Relaxed structures from a DFT study of a vacancy of Be next to interstitial H in BeO (P63mc)

They can include metastable forms, forms that only their symmetry keeps from distorting, and reference structures, such as a clean host or a free molecule. Many lattices were held, and may come from another functional. Learned potentials proposed many of the starting structures, and made any amorphous part.

A supercell with the defect (111 Be, 1 H and 112 O atoms, charge -1), relaxed in r2SCAN:
224
Lattice="-1.3454 -11.6513 4.3706 -9.4176 -6.9908 -4.3706 9.4176 2.3303 -8.7411" pbc="T T T"
O 2.692 -3.106 -11.46
O 0 -7.792 -11.427
O -1.36 -5.432 -11.436
O 1.359 -5.432 -11.436
Be 0 -6.213 -10.95
Be 1.346 -3.891 -10.929
O -1.346 -13.208 -9.277
O -0.002 -10.876 -9.274
O -1.347 -8.548 -9.267
O 1.349 -8.548 -9.266
O -2.693 -6.216 -9.269
O 0 -6.215 -9.272
O 2.694 -6.215 -9.269
O 1.345 -3.881 -9.27
O 4.036 -3.883 -9.276
O 5.379 -1.554 -9.276
Be -1.346 -14.777 -8.753
Be 8.107 1.528 -8.77
Be -0.003 -12.435 -8.744
Be -1.346 -10.101 -8.739
Be 1.345 -10.101 -8.738
Be -2.691 -7.768 -8.738
Be 0.001 -7.766 -8.743
Be 2.695 -7.769 -8.737
Be -4.038 -5.439 -8.739
Be -1.343 -5.439 -8.746
Be 1.344 -5.439 -8.746
Be 4.038 -5.438 -8.739
Be 0 -3.105 -8.74
Be 2.69 -3.107 -8.742
Be 5.381 -3.105 -8.741
Be 6.729 -0.766 -8.741
O -1.346 -14.761 -7.089
O -2.69 -12.43 -7.09
O -0.003 -12.43 -7.091
O 2.686 -12.43 -7.09
O -4.03 -10.1 -7.09
O -1.346 -10.1 -7.088
O 1.334 -10.099 -7.088
O 4 -10.098 -7.09
O -5.345 -7.768 -7.09
O -2.681 -7.768 -7.087
O 0.001 -7.767 -7.088
O 2.686 -7.764 -7.087
O 5.367 -7.746 -7.09
O -4.03 -5.434 -7.09
O -1.343 -5.436 -7.089
O 1.345 -5.436 -7.09
O 4.034 -5.431 -7.089
O 6.727 -5.437 -7.09
O 0.001 -3.104 -7.088
O 2.692 -3.107 -7.094
O 5.382 -3.107 -7.09
O 8.07 -3.111 -7.087
O 4.038 -0.775 -7.093
O 6.728 -0.778 -7.086
Be -2.692 -15.542 -6.558
Be -4.036 -13.208 -6.558
Be -1.346 -13.213 -6.559
Be 1.344 -13.208 -6.558
Be -5.379 -10.869 -6.556
Be -2.69 -10.878 -6.555
Be -0.003 -10.878 -6.555
Be 2.685 -10.873 -6.554
Be -4.03 -8.542 -6.554
Be -1.342 -8.544 -6.556
Be 1.346 -8.545 -6.556
Be 4.041 -8.546 -6.561
Be -5.386 -6.216 -6.561
Be -2.69 -6.213 -6.557
Be 0.001 -6.213 -6.557
Be 2.692 -6.213 -6.557
Be 5.382 -6.218 -6.556
Be -1.347 -3.881 -6.561
Be 1.348 -3.882 -6.561
Be 4.036 -3.882 -6.555
Be 6.728 -3.888 -6.555
Be 2.692 -1.552 -6.553
Be 5.384 -1.552 -6.555
Be 6.73 0.781 -6.555
Be 8.074 -1.556 -6.548
O -5.382 -15.535 -4.906
O -2.691 -15.532 -4.899
O -6.726 -13.204 -4.906
O -4.037 -13.204 -4.906
O -1.346 -13.204 -4.906
O 1.344 -13.204 -4.906
O -5.379 -10.874 -4.906
O -2.69 -10.875 -4.906
O -0.001 -10.875 -4.905
O 2.685 -10.875 -4.903
O 5.372 -10.878 -4.902
O -6.718 -8.548 -4.901
O -4.03 -8.544 -4.902
O -1.343 -8.543 -4.905
O 1.345 -8.543 -4.904
O 4.034 -8.545 -4.905
O 6.727 -8.548 -4.904
O -5.38 -6.215 -4.905
O -2.689 -6.212 -4.904
O 0 -6.211 -4.904
O 2.69 -6.212 -4.904
O 5.381 -6.214 -4.902
O -1.345 -3.882 -4.909
O 1.345 -3.882 -4.909
O 4.038 -3.886 -4.905
O 6.727 -3.887 -4.904
O 2.704 -1.561 -4.921
O 5.386 -1.556 -4.906
Be -6.727 -14.758 -4.369
Be -4.036 -14.759 -4.371
Be -5.382 -12.424 -4.37
Be -2.69 -12.428 -4.369
Be -0.001 -12.428 -4.369
Be 2.691 -12.427 -4.371
Be -6.729 -10.087 -4.369
Be -4.037 -10.096 -4.37
Be -1.345 -10.098 -4.37
Be 1.346 -10.098 -4.369
Be 4.043 -10.101 -4.374
Be -8.108 -7.794 -4.399
Be -5.389 -7.771 -4.374
Be -2.691 -7.767 -4.37
Be 0.002 -7.766 -4.37
Be 2.695 -7.769 -4.372
Be 5.392 -7.779 -4.378
Be -6.738 -5.449 -4.378
Be -4.041 -5.438 -4.372
Be -1.346 -5.433 -4.372
Be 1.347 -5.434 -4.372
Be 4.04 -5.438 -4.37
Be 6.729 -5.444 -4.373
Be 0 -3.087 -4.416
Be 2.694 -3.098 -4.37
Be 5.383 -3.107 -4.371
Be 4.034 -0.78 -4.363
Be 1.353 -0.769 -4.326
O 1.462 -0.73 -2.767
O -8.058 -17.068 -2.72
O -6.723 -14.753 -2.72
O -4.036 -14.758 -2.724
O -8.071 -12.432 -2.717
O -5.383 -12.425 -2.723
O -2.691 -12.426 -2.724
O 0.001 -12.426 -2.723
O -6.727 -10.099 -2.715
O -4.038 -10.096 -2.722
O -1.345 -10.094 -2.726
O 1.346 -10.095 -2.722
O 4.032 -10.097 -2.717
O -5.377 -7.767 -2.718
O -2.688 -7.765 -2.72
O 0.001 -7.763 -2.72
O 2.69 -7.765 -2.72
O 5.38 -7.766 -2.719
O -4.036 -5.438 -2.719
O -1.344 -5.431 -2.718
O 1.345 -5.431 -2.719
O 4.037 -5.437 -2.719
O -2.697 -3.112 -2.722
O 0 -3.134 -2.733
O 2.697 -3.112 -2.722
H 0 -2.188 -2.411
Be -8.072 -15.539 -2.185
Be -5.382 -15.534 -2.185
Be -9.419 -13.209 -2.184
Be -6.726 -13.205 -2.183
Be -4.037 -13.203 -2.182
Be -1.345 -13.194 -2.174
Be -8.073 -10.878 -2.177
Be -5.382 -10.873 -2.182
Be -2.691 -10.873 -2.181
Be 0 -10.872 -2.181
Be 2.69 -10.874 -2.183
Be -6.73 -8.54 -2.184
Be -4.037 -8.544 -2.184
Be -1.345 -8.545 -2.182
Be 1.346 -8.544 -2.183
Be 4.038 -8.546 -2.187
Be -5.384 -6.215 -2.188
Be -2.694 -6.215 -2.184
Be 0 -6.211 -2.18
Be 2.694 -6.214 -2.185
Be -4.039 -3.879 -2.186
Be -1.384 -3.887 -2.163
Be 1.384 -3.887 -2.163
Be 2.671 -1.527 -2.193
O -4.049 -13.213 -0.551
O -2.691 -10.863 -0.55
O -9.418 -17.869 -0.533
O -8.073 -15.535 -0.533
O -5.384 -15.537 -0.535
O -6.732 -13.207 -0.535
O -1.345 -13.202 -0.535
O -5.381 -10.875 -0.534
O 0 -10.862 -0.55
O 2.69 -10.875 -0.535
O -4.036 -8.54 -0.536
O -1.344 -8.539 -0.536
O 1.347 -8.539 -0.537
O -2.691 -6.213 -0.534
O 0 -6.212 -0.533
O -1.35 -3.889 -0.531
O 1.351 -3.889 -0.531
O 0 -1.576 -0.399
Be -6.73 -14.76 0
Be -4.04 -14.75 0
Be -5.38 -12.431 0.007
Be -2.698 -12.421 0.045
Be -4.03 -10.1 0.01
Be -1.345 -10.106 0.004
Be 1.34 -10.1 0.01
Be -2.69 -7.77 0.002
Be 0 -7.769 0.003
Be -1.345 -5.434 0.005
Be 1.345 -5.434 0.005
Be 0 -3.076 0.015
O -2.808 -12.382 1.603
O -1.345 -10.101 1.644
O 0 -7.767 1.651
Be -4.017 -13.179 2.177
Be -2.681 -10.929 2.173
Be -0.009 -10.929 2.173
Be -1.345 -8.564 2.182
